Relaxed crystal structures

CsPbSb (Imm2), relaxed in PBEsol:
{"group": "Imm2", "cell": {"a": 6.969, "b": 6.892, "c": 9.756}, "sites": [["Cs", "2a", 0, 0, 0.5], ["Cs", "2b", 0, 0.5, 0.248], ["Pb", "4c", 0.2275, 0, 0.1108], ["Sb", "4d", 0, 0.2083, 0.8877]]}

Cs2TlSb3 (P63/mmc), relaxed in PBEsol:
{"group": "P6_3/mmc", "cell": {"a": 6.631, "c": 11.622}, "sites": [["Cs", "4f", "1/3", "2/3", 0.058], ["Tl", "2a", 0, 0, 0], ["Sb", "6h", 0.8537, 0.7074, 0.25]]}

Cs2TlSb3 (R3m), relaxed in PBEsol:
{"group": "R3m", "cell": {"a": 6.769, "c": 17.204}, "sites": [["Cs", "3a", 0, 0, 0.5], ["Cs", "3a", 0, 0, 0.7531], ["Tl", "3a", 0, 0, 0.1248], ["Sb", "9b", 0.1415, 0.8585, 0.9623]]}

CsPbSb (P-4m2), relaxed in r2SCAN+rVV10:
{"group": "P-4m2", "cell": {"a": 7.055, "c": 10.004}, "sites": [["Cs", "1a", 0, 0, 0], ["Cs", "1c", 0.5, 0.5, 0.5], ["Cs", "2g", 0, 0.5, 0.7751], ["Pb", "4j", 0.2768, 0, 0.6293], ["Sb", "4k", 0.2024, 0.5, 0.1569]]}

CsPbSb (P63mc), relaxed in r2SCAN+rVV10:
{"group": "P6_3mc", "cell": {"a": 4.641, "c": 13.509}, "sites": [["Cs", "2a", 0, 0, 0], ["Sb", "2b", "1/3", "2/3", 0.1913], ["Pb", "2b", "1/3", "2/3", 0.7937]]}

CsPbSb (C2/m), relaxed in r2SCAN+rVV10:
{"group": "C2/m", "cell": {"a": 16.178, "b": 4.582, "c": 8.92, "beta": 131.09}, "sites": [["Cs", "4i", 0.0558, 0, 0.2857], ["Pb", "4i", 0.3362, 0, 0.2339], ["Sb", "4i", 0.3133, 0, 0.8622]]}
